Relaxed structures: CdS/Zn0.0625Cd0.375Mg0.5625S0.4375Se0.5625 on CdS(001)

Each layer is strained to the substrate's lattice, and an alloy is one quasirandom cell.

Bulk Zn0.0625Cd0.375Mg0.5625S0.4375Se0.5625, strained in its (001) plane (6 Cd, 9 Mg, 7 S, 9 Se and 1 Zn atoms), relaxed in r2SCAN+rVV10:
32
Lattice="8.2915 0 0 0 8.2915 0 0 0 11.7134" pbc="T T T"
Mg 4.142 0.012 0.574
Mg 4.088 4.142 0.64
Mg 0.003 8.235 0.641
Cd 0.065 4.173 0.723
Se 6.143 4.222 2.137
Se 6.196 8.196 2.086
Se 2.094 8.278 2.127
S 2.168 4.169 2.178
Mg 2.077 2.133 3.532
Cd 6.189 2.051 3.604
Mg 2.182 6.167 3.636
Mg 6.159 6.218 3.709
Se 0.06 2.11 5.085
Se 4.055 2.052 5.138
Se 0.03 6.175 5.074
S 4.154 6.245 5.122
Cd 0.019 0 6.648
Mg 4.144 8.232 6.555
Cd 4.139 4.199 6.665
Cd 8.28 4.137 6.762
Se 6.142 0.108 8.147
S 6.179 4.056 8.201
S 2.095 4.174 8.196
Se 2.169 8.26 8.154
Mg 2.165 2.127 9.516
Zn 6.128 2.145 9.569
Mg 2.076 6.163 9.607
Cd 6.186 6.185 9.607
Se 8.244 2.046 10.866
S 4.192 2.106 10.94
S 0.053 6.244 10.956
S 4.065 6.196 11.023

A superlattice of the two layers (32 Cd, 15 Mg, 33 S, 15 Se and 1 Zn atoms), relaxed in r2SCAN:
96
Lattice="8.2915 0 0 0 8.2915 0 0 0 35.1576" pbc="T T T"
Cd 0.008 4.169 0.734
Cd 4.142 4.199 0.708
Cd 4.132 8.23 0.708
Cd 0.02 8.271 0.726
S 2.083 4.162 2.204
S 6.212 4.159 2.182
S 2.081 8.273 2.209
S 6.216 8.277 2.17
Cd 6.214 2.069 3.636
Cd 2.081 2.073 3.651
Cd 2.074 6.216 3.684
Cd 6.22 6.221 3.664
S 4.152 2.071 5.122
S 8.289 2.071 5.109
S 4.153 6.218 5.138
S 8.286 6.218 5.137
Cd -0.001 0.005 6.59
Cd 4.148 0.003 6.595
Cd 4.148 4.14 6.593
Cd 8.291 4.137 6.589
S 2.072 0 8.061
S 6.221 0 8.062
S 2.072 4.143 8.059
S 6.221 4.143 8.06
Cd 2.071 2.072 9.526
Cd 6.22 2.072 9.524
Cd 2.072 6.217 9.526
Cd 6.22 6.216 9.524
S 4.148 2.074 10.988
S 8.289 2.072 10.994
S 4.148 6.215 10.992
S 8.29 6.217 10.996
Cd 4.154 0.002 12.448
Cd 8.283 0.001 12.459
Cd 4.149 4.141 12.458
Cd 8.287 4.143 12.459
S 2.078 0.009 13.903
S 6.213 0.006 13.937
S 2.072 4.135 13.918
S 6.218 4.139 13.935
Cd 2.069 2.066 15.388
Cd 6.219 2.076 15.417
Cd 2.083 6.224 15.352
Cd 6.205 6.215 15.393
S 0.018 6.263 16.82
S 0.012 2.03 16.879
S 4.13 2.082 16.888
S 4.123 6.208 16.86
Mg 4.069 4.154 18.199
Mg 0.018 8.263 18.209
Mg 4.124 8.283 18.164
Cd 0.066 4.169 18.275
Se 6.202 8.198 19.637
S 2.162 4.176 19.733
Se 6.135 4.223 19.679
Se 2.087 8.265 19.701
Mg 2.089 2.134 21.07
Cd 6.191 2.053 21.148
Mg 2.163 6.163 21.186
Mg 6.151 6.219 21.249
Se 0.071 2.111 22.616
Se 0.017 6.174 22.613
Se 4.056 2.045 22.678
S 4.146 6.243 22.654
Mg 4.136 8.224 24.085
Cd 0.018 0.002 24.177
Cd 4.139 4.196 24.197
Cd 8.285 4.134 24.293
Se 6.136 0.106 25.667
S 6.182 4.06 25.727
S 2.097 4.171 25.727
Se 2.169 8.264 25.68
Mg 2.163 2.126 27.041
Zn 6.129 2.146 27.082
Mg 2.084 6.167 27.115
Cd 6.191 6.189 27.133
Se 8.245 2.049 28.379
S 4.191 2.11 28.448
S 4.062 6.193 28.539
S 0.067 6.252 28.466
Mg 4.138 0.018 29.777
Mg 4.089 4.136 29.862
Cd 0.067 4.179 29.943
Mg 0.009 8.242 29.858
Se 2.1 0 31.325
Se 6.193 8.198 31.281
S 2.17 4.161 31.394
Se 6.144 4.229 31.356
Mg 2.081 2.126 32.742
Cd 6.207 2.045 32.806
Mg 2.18 6.179 32.815
Mg 6.142 6.236 32.915
Se 0.036 6.217 34.238
Se 0.071 2.076 34.304
Se 4.068 2.07 34.33
S 4.134 6.217 34.297
